Relaxed point defects in CdAlAsSe (R3m)

Each is one defect in a periodic cell, named by the atoms that it adds and removes. Nearby atoms may have rearranged, and its site needn't be the most stable one. Unless it was free, the lattice is the bulk crystal's, which may come from another functional.

Na in place of one Cd atom (Al12As12Cd11NaSe12, charge +1), relaxed in r2SCAN+rVV10:
48
Lattice="-8.2086 2.3696 -6.8859 -2.0521 -8.2936 -6.8859 -10.2607 1.1848 6.8859" pbc="T T T"
Na -10.193 -5.92 -13.333
As -10.427 -6.016 -10.478
Al -10.326 -3.455 -10.288
Se -14.341 -3.586 -8.055
Se -8.164 0.184 -8.066
Se -3.893 -7.171 -8.05
Se -6.081 -3.521 -8.032
Se -10.164 -3.405 -7.918
Cd -16.449 -4.686 -6.9
Cd -12.248 -4.603 -6.86
Cd -10.188 -0.983 -6.945
Cd -8.118 -4.685 -6.848
As -10.323 -1.301 -4.373
As -12.448 2.382 -4.368
As -16.487 -4.762 -4.295
As -12.362 -4.802 -4.304
As -8.247 -4.761 -4.272
As -4.138 -4.765 -4.326
As -18.524 -1.247 -4.3
As -14.434 -1.223 -4.329
As -6.202 -1.198 -4.331
Al -10.56 1.016 -3.782
Al -6.182 -5.925 -3.574
Al -12.39 -2.421 -3.633
Al -8.229 -2.388 -3.579
Al -4.155 -2.393 -3.588
Al -14.451 1.146 -3.633
Al -14.421 -5.94 -3.54
Al -10.289 -5.946 -3.525
Al -16.464 -2.4 -3.548
Al -6.101 1.082 -3.405
Se -9.652 1.531 -1.594
Se -12.238 -2.351 -1.214
Se -4.148 -2.378 -1.182
Se -8.238 -2.345 -1.174
Se -14.315 1.239 -1.213
Se -10.324 -5.977 -1.14
Se -5.978 1.196 -1.035
Cd -14.306 -3.628 -0.063
Cd -3.883 -0.011 -0.052
Cd -16.454 0.074 -0.069
Cd -10.244 -3.634 -0.021
Cd -6.2 -3.574 -0.032
Cd -8.049 -0.028 0.019
Cd -12.583 -0.154 0.089
As -12.352 -0.022 2.618
As -8.29 -0.016 2.574
Al -10.304 -1.238 3.331

Na in place of one Cd atom (Al12As12Cd11NaSe12, charge +3), relaxed in r2SCAN+rVV10:
48
Lattice="-8.2086 2.3696 -6.8859 -2.0521 -8.2936 -6.8859 -10.2607 1.1848 6.8859" pbc="T T T"
As -10.396 -5.98 -10.385
Al -10.347 -3.43 -10.292
Se -14.518 -3.457 -8.072
Se -6.07 -3.651 -8.009
Se -10.2 -3.398 -7.927
Cd -12.377 -4.532 -7.035
Cd -6.201 -1.257 -6.969
Cd -10.113 -1.001 -6.948
Cd -8.203 -4.702 -6.835
Cd -16.278 -4.794 -6.696
Na -7.871 1.758 -6.171
As -12.411 -4.678 -4.477
As -18.534 -1.309 -4.355
As -10.316 -1.263 -4.389
As -4.163 -4.741 -4.327
As -6.233 -1.185 -4.341
As -14.453 -1.149 -4.308
As -8.334 -4.762 -4.248
As -12.39 2.409 -4.24
As -16.447 -4.765 -4.144
Al -10.45 -5.927 -3.712
Al -12.403 -2.337 -3.662
Al -10.497 1.021 -3.713
Al -14.285 -5.945 -3.604
Al -6.236 -5.863 -3.597
Al -8.262 -2.385 -3.585
Al -4.163 -2.354 -3.64
Al -14.469 1.215 -3.633
Al -16.455 -2.361 -3.527
Al -6.088 1.056 -3.336
Se -9.612 1.526 -1.519
Se -11.03 -5.88 -1.259
Se -18.37 1.236 -1.298
Se -13.516 -5.988 -1.169
Se -8.252 -2.407 -1.183
Se -4.062 -2.379 -1.222
Se -12.259 -2.182 -1.249
Se -14.452 1.325 -1.207
Se -5.859 1.166 -0.984
Cd -14.187 -3.59 -0.053
Cd -10.341 -3.536 -0.053
Cd -6.144 -3.466 0.005
Cd -8 -0.078 -0.022
Cd -3.96 -0.196 0.124
Cd -12.621 0.014 0.066
As -8.309 -0.009 2.517
As -12.334 -0.017 2.596
Al -10.295 -1.298 3.224

Na in place of one Cd atom (Al23As23Cd22NaSe23, charge -1), relaxed in r2SCAN+rVV10:
92
Lattice="0 2.3696 13.7717 12.3129 -2.3696 6.8859 10.2607 10.6633 0" pbc="T T T"
Na 0.03 0.02 0.007
As 4.09 -0.012 2.606
As 6.151 3.553 2.601
As 8.213 7.121 2.608
As 12.309 7.116 2.605
As 10.257 10.656 2.694
Al 4.094 2.358 3.309
Al 8.2 2.365 3.32
Al 6.166 5.925 3.31
Al 10.257 5.923 3.313
Al 12.275 9.491 3.361
Se 10.26 -1.179 5.703
Se 4.105 2.359 5.725
Se 8.208 2.377 5.736
Se 12.311 2.368 5.745
Se 6.169 5.929 5.724
Se 10.268 5.917 5.728
Se 14.367 5.918 5.735
Se 16.427 9.469 5.738
Se 8.183 9.46 5.785
Se 12.352 9.456 5.776
Cd 10.256 1.14 6.891
Cd 14.361 1.14 6.89
Cd 2.051 1.176 6.902
Cd 6.158 1.175 6.895
Cd 4.119 4.736 6.869
Cd 8.214 4.743 6.902
Cd 12.317 4.73 6.901
Cd 16.424 4.742 6.901
Cd 10.271 8.285 6.889
Cd 14.398 8.277 6.926
Cd 18.52 8.317 6.901
As 2.048 1.183 9.49
As 6.153 1.177 9.489
As 10.271 1.168 9.493
As 14.352 1.17 9.491
As 4.119 4.746 9.453
As 8.212 4.734 9.492
As 12.313 4.732 9.492
As 16.417 4.733 9.494
As 10.264 8.269 9.475
As 14.375 8.285 9.515
As 18.48 8.285 9.502
Al 8.21 -0.007 10.205
Al 10.26 3.535 10.2
Al 14.362 3.536 10.198
Al 2.074 3.562 10.208
Al 6.153 3.55 10.198
Al 8.211 7.102 10.217
Al 12.312 7.098 10.215
Al 16.427 7.102 10.219
Al 10.259 10.633 10.218
Al 14.354 10.663 10.216
Al 12.309 -0.049 10.252
Al 20.552 7.124 10.256
Se 8.216 -0.002 12.621
Se 2.091 3.564 12.576
Se 6.162 3.555 12.61
Se 10.269 3.566 12.614
Se 14.373 3.556 12.612
Se 8.203 7.119 12.629
Se 12.323 7.106 12.628
Se 16.423 7.105 12.634
Se 10.268 10.662 12.587
Se 14.373 10.658 12.629
Se 12.317 0.038 12.667
Cd 4.088 2.385 13.777
Cd 8.212 2.376 13.768
Cd 12.318 2.402 13.811
Cd 6.153 5.924 13.779
Cd 10.257 5.934 13.783
Cd 14.367 5.918 13.791
Cd 18.452 5.908 13.823
Cd 8.252 9.517 13.78
Cd 12.277 9.502 13.776
Cd 16.421 9.481 13.793
Cd 20.53 9.477 13.796
As 8.189 2.375 16.352
As 12.311 2.367 16.391
As 10.259 5.919 16.376
As 14.361 5.921 16.382
As 18.464 5.92 16.407
As 16.417 9.474 16.385
As 20.524 9.479 16.384
Al 6.142 1.186 17.094
Al 10.232 1.194 17.106
Al 12.306 4.728 17.104
Al 16.411 4.73 17.104
Al 14.353 8.295 17.091
Al 18.474 8.297 17.107
Se 16.408 4.743 19.516
Se 18.47 8.3 19.519
